Relaxed structures: P-3m1 CaI2(0001) on Fm-3m BaF2(111)

1 cell of CaI2(0001) on 1 of BaF2(111), with [1-210] along [10-1]; the film is strained by −2.7% and −2.7% in the plane and +2.3% along its normal. The learned potential PET-MAD placed the film on the substrate, for up to three pairs of terminations. DFT then relaxed up to 6 Å on each side of the interface, with the rest of the substrate held and the rest of the film rigid, and the same atoms of each slab alone.

The interface (6 Ba, 3 Ca, 12 F and 6 I atoms), relaxed in r2SCAN+rVV10:
27
Lattice="4.3524 0 0 -2.1762 3.7693 0 0 0 53.76" pbc="T T F"
F 2.177 3.768 6.904
Ba 2.173 1.251 7.729
F -0.001 2.509 8.636
F 2.177 1.258 10.373
Ba -0.005 2.512 11.283
F 0 0 12.184
F 0 2.513 13.961
Ba 0 0 14.849
F 2.176 1.256 15.738
F 0 0 17.515
Ba 2.176 1.256 18.403
F 0 2.513 19.291
F 2.176 1.256 21.068
Ba -0.001 2.513 21.968
F -0.001 0.001 22.886
F -0.002 2.515 24.616
Ba -0.002 0.003 25.525
F 2.174 1.259 26.331
I -0.003 2.511 28.929
Ca 2.173 1.255 30.751
I 2.172 3.767 32.581
I -0.007 2.497 36.053
Ca 2.17 1.241 37.886
I 2.17 3.754 39.719
I -0.007 2.495 43.197
Ca 2.171 1.237 45.025
I 2.171 3.751 46.846

The strained slab of P-3m1 CaI2(0001) alone (3 Ca and 6 I atoms), relaxed in r2SCAN+rVV10:
9
Lattice="4.3524 0 0 -2.1762 3.7693 0 0 0 32" pbc="T T F"
I -0.011 2.506 7.042
Ca 2.165 1.249 8.866
I 2.169 3.763 10.695
I -0.008 2.494 14.164
Ca 2.169 1.238 15.998
I 2.169 3.751 17.831
I -0.008 2.492 21.308
Ca 2.17 1.234 23.136
I 2.17 3.748 24.958
